Relaxed structures: R-3m Bi3Se4(0001) on P-3m1 HfSe2(0001)

3 cells of Bi3Se4(0001) on 4 of HfSe2(0001), with [1-100] along [11-20]; the film is strained by +0.2% and +0.2% in the plane and −0.3% along its normal. The learned potential PET-MAD placed the film on the substrate, for up to three pairs of terminations. DFT then relaxed up to 6 Å on each side of the interface, with the rest of the substrate held and the rest of the film rigid, and the same atoms of each slab alone.

The interface (9 Bi, 16 Hf and 44 Se atoms), relaxed in r2SCAN+rVV10:
69
Lattice="7.5095 0 0 -3.7548 6.5034 0 0 0 48" pbc="T T F"
Se 1.875 1.083 6.523
Se 5.63 1.083 6.523
Se -0.002 4.334 6.523
Se 3.752 4.334 6.523
Hf 1.873 3.245 8.077
Hf 5.628 3.245 8.077
Hf -0.004 6.497 8.077
Hf 3.751 6.497 8.077
Se -0.002 2.17 9.628
Se 3.753 2.17 9.628
Se -1.879 5.422 9.628
Se 1.876 5.422 9.628
Se 1.877 1.084 12.734
Se 5.632 1.084 12.734
Se 0 4.336 12.734
Se 3.755 4.336 12.734
Hf 0 0 14.289
Hf 3.755 0 14.289
Hf -1.877 3.252 14.289
Hf 1.877 3.252 14.289
Se 0 2.168 15.844
Se 3.755 2.168 15.844
Se -1.877 5.419 15.844
Se 1.877 5.419 15.844
Se 1.877 1.084 18.924
Se 5.632 1.084 18.924
Se 0 4.336 18.924
Se 3.755 4.336 18.924
Hf 0 0 20.479
Hf 3.755 0 20.479
Hf -1.877 3.252 20.479
Hf 1.877 3.252 20.479
Se 0 2.168 22.034
Se 3.755 2.168 22.034
Se -1.877 5.419 22.034
Se 1.877 5.419 22.034
Se 1.876 1.084 25.119
Se 5.637 1.086 25.119
Se 0.004 4.334 25.118
Se 3.758 4.338 25.123
Hf -0.001 0.003 26.677
Hf 3.755 0.001 26.672
Hf -1.872 3.254 26.674
Hf 1.879 3.251 26.675
Se 3.768 2.169 28.226
Se -1.882 5.431 28.235
Se 1.869 5.412 28.232
Se 0.002 2.171 28.251
Se 2.61 2.119 31.544
Se -1.074 4.26 31.532
Se 2.678 6.497 31.535
Bi 3.908 4.293 32.873
Bi 0.152 6.455 32.876
Bi 0.148 2.123 32.951
Se 5.142 2.124 34.877
Se 1.413 4.301 34.876
Se -2.346 6.445 34.875
Bi 2.655 2.122 36.485
Bi -1.1 4.29 36.485
Bi 2.655 6.458 36.485
Se 0.148 2.119 38.111
Se 3.903 4.287 38.111
Se 0.148 6.455 38.111
Bi 5.16 2.115 40.09
Bi 1.405 4.282 40.09
Bi -2.35 6.45 40.09
Se 2.653 2.113 41.477
Se -1.102 4.281 41.477
Se 2.653 6.448 41.477

The strained slab of R-3m Bi3Se4(0001) alone (9 Bi and 12 Se atoms), relaxed in r2SCAN+rVV10:
21
Lattice="7.5095 0 0 -3.7548 6.5034 0 0 0 23.04" pbc="T T F"
Se 2.656 2.124 6.561
Se -1.099 4.292 6.561
Se 2.656 6.459 6.561
Bi 0.151 2.121 7.93
Bi 3.905 4.288 7.93
Bi 0.151 6.456 7.93
Se 5.157 2.12 9.902
Se 1.402 4.288 9.902
Se -2.353 6.456 9.902
Bi 2.654 2.119 11.518
Bi -1.101 4.287 11.518
Bi 2.654 6.455 11.518
Se 0.147 2.116 13.144
Se 3.902 4.284 13.144
Se 0.147 6.452 13.144
Bi 5.159 2.111 15.123
Bi 1.404 4.279 15.123
Bi -2.351 6.447 15.123
Se 2.652 2.11 16.511
Se -1.103 4.278 16.511
Se 2.652 6.445 16.511
